Relaxed point defects in ZnHfN2 (P3m1)

Each is one defect in a periodic cell, named by the atoms that it adds and removes. Nearby atoms may have rearranged, and its site needn't be the most stable one. Unless it was free, the lattice is the bulk crystal's, which may come from another functional.

F in place of one N atom (FHf18N35Zn18, charge +2), loosely relaxed in r2SCAN:
72
Lattice="9.7379 0 0 4.869 8.4333 0 0 0 10.5617" pbc="T T T"
N 4.852 0.944 1.044
N 8.143 0.941 1.046
N 3.242 3.732 1.044
N 6.496 3.754 1.039
N 4.888 6.585 1.048
F 1.625 0.944 1.11
N 9.759 3.734 1.056
N 8.11 6.584 1.053
N 11.366 6.565 1.056
Hf 6.484 1.865 2.346
Hf 4.853 4.681 2.344
Hf 8.099 4.675 2.343
Hf 3.303 1.907 2.443
Hf 9.66 1.902 2.442
Hf 11.356 4.683 2.428
Hf 6.48 7.413 2.439
Hf 9.73 7.487 2.427
Hf 12.967 7.482 2.428
N 0.018 0.01 3.336
N 3.223 0.013 3.333
N 6.491 0.017 3.35
N 1.62 2.786 3.334
N 4.873 2.813 3.345
N 8.107 2.814 3.348
N 6.488 5.613 3.347
N 9.724 5.612 3.347
N 3.26 5.614 3.353
Zn 0.013 0.006 5.287
Zn 3.237 0.008 5.285
Zn 6.495 0.023 5.287
Zn 1.625 2.797 5.286
Zn 4.883 2.818 5.296
Zn 8.108 2.818 5.298
Zn 3.269 5.612 5.288
Zn 6.494 5.611 5.296
Zn 9.72 5.611 5.286
N 1.629 0.944 6.323
N 4.875 0.948 6.31
N 8.121 0.947 6.31
N 3.255 3.751 6.308
N 6.498 3.754 6.309
N 9.741 3.754 6.312
N 4.878 6.564 6.309
N 8.117 6.564 6.309
N 11.366 6.567 6.304
Hf 11.353 4.682 7.61
Hf 9.731 7.485 7.611
Hf 12.968 7.484 7.612
Hf 3.236 1.869 7.652
Hf 6.483 1.872 7.659
Hf 9.725 1.861 7.652
Hf 4.863 4.673 7.659
Hf 8.093 4.672 7.661
Hf 6.478 7.487 7.65
N 4.863 2.808 8.625
N 8.121 2.808 8.63
N 11.357 2.818 8.615
N 6.489 5.629 8.628
N 9.739 5.622 8.624
N 12.981 5.625 8.627
N 8.117 8.429 8.615
N 11.36 8.431 8.625
N 14.599 8.429 8.616
Zn 4.868 2.807 10.545
Zn 11.367 3.202 10.456
Zn 6.494 5.626 10.548
Zn 8.46 8.241 10.456
Zn 14.267 8.235 10.457
Zn 8.123 2.805 10.551
Zn 9.766 5.636 10.554
Zn 12.962 5.635 10.557
Zn 11.363 8.404 10.556

F in place of one N atom (FHf18N35Zn18), loosely relaxed in r2SCAN:
72
Lattice="9.7379 0 0 4.869 8.4333 0 0 0 10.5617" pbc="T T T"
Zn 8.153 2.753 0.002
N 6.495 3.717 1.036
N 11.363 6.594 1.027
N 4.846 0.955 1.067
N 8.143 0.959 1.067
F 1.623 1.568 1.116
N 3.246 3.772 1.052
N 9.74 3.777 1.066
N 4.808 6.448 1.051
N 8.175 6.458 1.065
Hf 9.727 7.526 2.319
Hf 12.978 7.516 2.316
Hf 3.312 1.923 2.439
Hf 6.49 1.878 2.363
Hf 9.66 1.921 2.437
Hf 4.846 4.707 2.351
Hf 8.126 4.706 2.353
Hf 11.358 4.706 2.443
Hf 6.487 7.407 2.363
N 0.047 0.014 3.29
N 3.197 0.014 3.295
N 6.493 0.001 3.334
N 6.486 5.611 3.345
N 4.874 2.823 3.369
N 8.102 2.822 3.375
N 11.36 2.835 3.379
N 9.733 5.65 3.355
N 12.99 5.654 3.359
Zn 0.006 0.003 5.246
Zn 3.244 0.001 5.251
Zn 1.628 2.816 5.298
Zn 4.877 2.822 5.299
Zn 8.117 2.82 5.305
Zn 3.265 5.637 5.283
Zn 6.495 5.612 5.28
Zn 9.728 5.637 5.28
Zn 11.364 8.432 5.266
N 1.629 0.948 6.306
N 4.875 0.948 6.304
N 8.122 0.943 6.305
N 3.26 3.762 6.315
N 6.497 3.755 6.314
N 9.739 3.763 6.318
N 4.883 6.569 6.3
N 8.115 6.567 6.299
N 11.366 6.57 6.311
Hf 11.353 4.684 7.607
Hf 6.479 7.491 7.62
Hf 9.73 7.497 7.648
Hf 12.969 7.492 7.649
Hf 3.237 1.854 7.652
Hf 6.479 1.875 7.651
Hf 9.721 1.852 7.655
Hf 4.856 4.678 7.656
Hf 8.102 4.675 7.656
N 6.491 0.01 8.62
N 4.865 2.815 8.623
N 8.117 2.814 8.626
N 11.359 2.816 8.604
N 6.491 5.624 8.62
N 9.741 5.619 8.617
N 12.98 5.619 8.62
N 8.13 8.43 8.586
N 14.587 8.428 8.589
Zn 11.364 3.257 10.451
Zn 6.486 5.499 10.55
Zn 5.223 8.137 10.476
Zn 7.755 8.14 10.469
Zn 6.494 0.052 10.556
Zn 4.829 2.75 10.56
Zn 12.961 5.642 10.557
Zn 9.762 5.653 10.555

F in place of one N atom (FHf18N35Zn18, charge +1, atomic moments summing to 0.6 μB), loosely relaxed in r2SCAN:
72
Lattice="9.7379 0 0 4.869 8.4333 0 0 0 10.5617" pbc="T T T"
Zn 12.971 5.631 0.001
N 4.849 0.938 1.033
N 8.129 0.941 1.035
N 3.236 3.74 1.04
N 6.494 3.754 1.026
N 4.876 6.574 1.036
N 8.109 6.58 1.049
F 1.646 0.957 1.125
N 9.747 3.741 1.051
N 11.365 6.568 1.059
Hf 6.479 1.87 2.336
Hf 4.859 4.68 2.338
Hf 8.09 4.673 2.341
Hf 3.312 1.911 2.435
Hf 9.654 1.905 2.435
Hf 11.349 4.681 2.418
Hf 6.475 7.406 2.435
Hf 9.727 7.492 2.409
Hf 12.963 7.481 2.414
N 0.013 0.011 3.329
N 3.22 0.011 3.328
N 1.619 2.788 3.33
N 9.721 5.618 3.348
N 6.491 0.015 3.352
N 4.876 2.818 3.354
N 8.102 2.815 3.356
N 3.256 5.616 3.355
N 6.487 5.614 3.359
Zn 0.009 0 5.279
Zn 3.244 0 5.278
Zn 6.501 0.01 5.285
Zn 1.628 2.802 5.28
Zn 4.886 2.819 5.293
Zn 8.111 2.817 5.297
Zn 3.265 5.613 5.288
Zn 6.498 5.611 5.299
Zn 9.729 5.611 5.284
N 1.631 0.94 6.319
N 4.879 0.947 6.308
N 8.123 0.945 6.313
N 3.257 3.75 6.308
N 6.501 3.753 6.321
N 9.745 3.751 6.311
N 4.879 6.561 6.31
N 8.121 6.56 6.308
N 11.368 6.564 6.314
Hf 3.234 1.865 7.648
Hf 11.353 4.676 7.626
Hf 6.477 7.49 7.648
Hf 9.729 7.49 7.624
Hf 12.975 7.485 7.635
Hf 6.481 1.864 7.657
Hf 9.727 1.862 7.65
Hf 4.858 4.681 7.66
Hf 8.1 4.676 7.663
N 0.002 0 8.622
N 1.622 2.811 8.617
N 4.865 2.81 8.618
N 8.12 2.809 8.624
N 6.493 5.625 8.624
N 9.743 5.624 8.626
N 12.981 5.622 8.63
N 8.114 8.43 8.612
N 11.361 8.428 8.628
Zn 4.86 2.803 10.541
Zn 8.121 2.803 10.547
Zn 11.367 3.152 10.475
Zn 6.491 5.629 10.546
Zn 8.404 8.271 10.473
Zn 14.326 8.272 10.488
Zn 9.763 5.632 10.559
Zn 11.367 8.419 10.56

Li in place of one Zn atom (Hf18LiN36Zn17, charge +1), loosely relaxed in r2SCAN:
72
Lattice="9.7379 0 0 4.869 8.4333 0 0 0 10.5617" pbc="T T T"
Zn 12.995 5.839 0.03
Zn 11.557 8.324 0.029
N 8.536 0.228 1.008
N 4.972 0.936 1.037
N 9.715 3.707 1.019
N 3.295 3.84 1.037
N 6.496 3.75 1.021
N 8.069 6.561 1.017
N 4.479 7.269 1.013
N 1.743 1.008 1.058
N 11.276 6.508 1.075
Hf 9.746 1.825 2.327
Hf 11.326 4.684 2.346
Hf 6.455 7.522 2.325
Hf 9.721 7.464 2.347
Hf 3.163 1.826 2.391
Hf 6.356 1.866 2.423
Hf 4.791 4.574 2.419
Hf 8.068 4.655 2.414
Hf 12.985 7.496 2.739
N 8.099 2.738 3.265
N 11.331 2.785 3.326
N 6.421 5.643 3.264
N 9.705 5.602 3.333
N 8.079 8.42 3.323
N 6.394 0.038 3.399
N 4.865 2.809 3.395
N 3.23 5.518 3.401
N 0.061 0.035 3.458
Zn 8.108 2.751 5.238
Zn 6.439 5.638 5.236
Zn 6.458 0.001 5.343
Zn 4.867 2.807 5.347
Zn 11.355 2.812 5.273
Zn 3.232 5.587 5.344
Zn 9.748 5.623 5.271
Zn 8.114 8.423 5.271
Zn 0.033 0.014 5.362
N 4.866 0.937 6.332
N 8.096 0.945 6.315
N 1.653 0.954 6.315
N 3.243 3.744 6.333
N 9.736 3.746 6.28
N 6.496 3.752 6.277
N 4.866 6.538 6.316
N 8.113 6.558 6.281
N 11.351 6.554 6.32
Hf 8.094 4.67 7.532
Hf 9.723 1.851 7.641
Hf 6.469 7.491 7.641
Hf 6.472 1.847 7.676
Hf 3.222 1.855 7.659
Hf 4.839 4.675 7.675
Hf 11.339 4.678 7.669
Hf 9.723 7.474 7.667
Hf 12.99 7.495 7.677
N 0.01 0.003 8.525
N 4.862 2.806 8.625
N 8.101 2.819 8.597
N 11.348 2.807 8.63
N 6.493 5.603 8.597
N 9.704 5.601 8.611
N 8.107 8.422 8.63
N 12.973 5.617 8.651
N 11.352 8.424 8.651
Li 0.354 0.203 10.365
Zn 6.78 5.524 10.449
Zn 4.874 2.808 10.547
Zn 8.175 3.103 10.45
Zn 9.767 5.632 10.535
Zn 3.325 0.045 10.551
Zn 1.702 2.851 10.551

Li in place of one Zn atom (Hf36LiN72Zn35, charge -1), loosely relaxed in r2SCAN:
144
Lattice="9.7379 -5.6222 -5.2809 0 11.2444 -5.2809 9.7379 5.6222 5.2809" pbc="T T T"
N 9.739 3.724 -9.487
N 8.094 6.573 -9.488
N 11.384 6.573 -9.487
Hf 9.737 1.882 -8.181
Hf 8.129 4.692 -8.228
Hf 11.345 4.69 -8.228
Hf 6.5 7.489 -8.181
Hf 9.736 7.476 -8.228
Hf 12.976 7.489 -8.18
N 9.738 -0.016 -7.213
N 8.11 2.809 -7.218
N 11.366 2.808 -7.217
N 6.488 5.618 -7.218
N 9.739 5.622 -7.225
N 12.988 5.619 -7.217
N 4.856 8.441 -7.213
N 8.116 8.438 -7.217
N 11.36 8.438 -7.218
N 14.622 8.441 -7.212
Zn 9.738 -0.01 -5.281
Zn 8.114 2.812 -5.287
Zn 11.363 2.812 -5.286
Zn 6.493 5.619 -5.287
Zn 9.738 5.622 -5.293
Zn 12.983 5.619 -5.286
Zn 4.861 8.437 -5.281
Zn 8.117 8.433 -5.286
Zn 11.359 8.433 -5.286
Zn 14.616 8.437 -5.28
N 6.495 -1.867 -4.246
N 9.739 -1.87 -4.249
N 12.983 -1.867 -4.247
N 4.873 0.94 -4.249
N 8.117 0.943 -4.248
N 11.362 0.942 -4.248
N 14.605 0.94 -4.249
N 3.25 3.752 -4.249
N 6.495 3.751 -4.246
N 9.739 3.752 -4.247
N 12.983 3.751 -4.246
N 16.228 3.752 -4.249
N 1.63 6.56 -4.247
N 4.874 6.56 -4.248
N 8.118 6.56 -4.247
N 11.361 6.56 -4.247
N 14.605 6.56 -4.248
N 17.849 6.561 -4.247
N 3.25 9.371 -4.248
N 6.496 9.37 -4.247
N 9.739 9.37 -4.246
N 12.982 9.37 -4.248
N 16.229 9.371 -4.247
N 4.874 12.179 -4.247
N 8.116 12.179 -4.249
N 11.363 12.179 -4.249
N 14.605 12.179 -4.246
Hf 4.863 -0.945 -2.912
Hf 8.113 -0.947 -2.912
Hf 11.362 -0.947 -2.913
Hf 14.609 -0.946 -2.912
Hf 3.247 1.872 -2.915
Hf 6.491 1.867 -2.912
Hf 9.737 1.863 -2.914
Hf 12.983 1.868 -2.912
Hf 16.228 1.873 -2.914
Hf 1.615 4.682 -2.912
Hf 4.865 4.684 -2.912
Hf 8.112 4.682 -2.912
Hf 11.361 4.682 -2.912
Hf 14.61 4.684 -2.912
Hf 17.859 4.682 -2.912
Hf 3.238 7.496 -2.912
Hf 6.484 7.498 -2.914
Hf 9.737 7.495 -2.912
Hf 12.99 7.498 -2.914
Hf 16.235 7.495 -2.912
Hf 4.862 10.31 -2.912
Hf 8.111 10.307 -2.912
Hf 11.363 10.307 -2.912
Hf 14.611 10.309 -2.912
Hf 6.488 13.121 -2.912
Hf 9.738 13.114 -2.915
Hf 12.986 13.122 -2.912
N 3.248 0.006 -1.936
N 6.491 -0.001 -1.939
N 9.739 -0.002 -1.939
N 12.985 -0.001 -1.939
N 16.228 0.006 -1.937
N 1.63 2.809 -1.936
N 4.872 2.812 -1.939
N 8.117 2.81 -1.939
N 11.36 2.81 -1.94
N 14.605 2.812 -1.938
N 17.847 2.809 -1.936
N 3.246 5.621 -1.939
N 6.492 5.623 -1.939
N 9.738 5.622 -1.936
N 12.984 5.623 -1.939
N 16.231 5.621 -1.939
N 4.868 8.434 -1.939
N 8.114 8.432 -1.939
N 11.363 8.432 -1.939
N 14.609 8.434 -1.939
N 6.493 11.245 -1.939
N 9.738 11.241 -1.938
N 12.984 11.245 -1.939
N 8.12 14.05 -1.937
N 11.357 14.05 -1.936
Zn 3.213 0.015 0.001
Zn 6.487 -0.002 -0.003
Zn 9.738 -0.002 -0.003
Zn 12.99 -0.002 -0.003
Zn 16.263 0.015 0.001
Zn 1.62 2.773 0.001
Zn 4.859 2.804 -0.001
Zn 8.111 2.812 -0.002
Zn 11.366 2.812 -0.002
Zn 14.618 2.804 0
Zn 17.856 2.775 0.001
Zn 3.243 5.617 -0.003
Zn 6.492 5.617 -0.001
Zn 9.738 5.621 0.003
Zn 12.985 5.617 -0.002
Zn 16.234 5.617 -0.003
Zn 4.869 8.433 -0.003
Zn 8.119 8.436 -0.001
Zn 11.358 8.435 -0.002
Zn 14.608 8.433 -0.003
Zn 6.494 11.249 -0.003
Zn 12.982 11.249 -0.003
Zn 9.738 11.255 0
Zn 8.146 14.076 0.001
Zn 11.331 14.075 0.001
N 6.486 3.746 1.028
N 9.739 3.739 1.026
N 12.992 3.746 1.027
N 8.107 6.566 1.027
N 11.371 6.566 1.027
N 9.739 9.38 1.028
Hf 8.132 4.693 2.385
Hf 11.343 4.692 2.385
Hf 9.737 7.474 2.384
N 9.739 5.622 3.303
Li 9.739 5.624 5.26
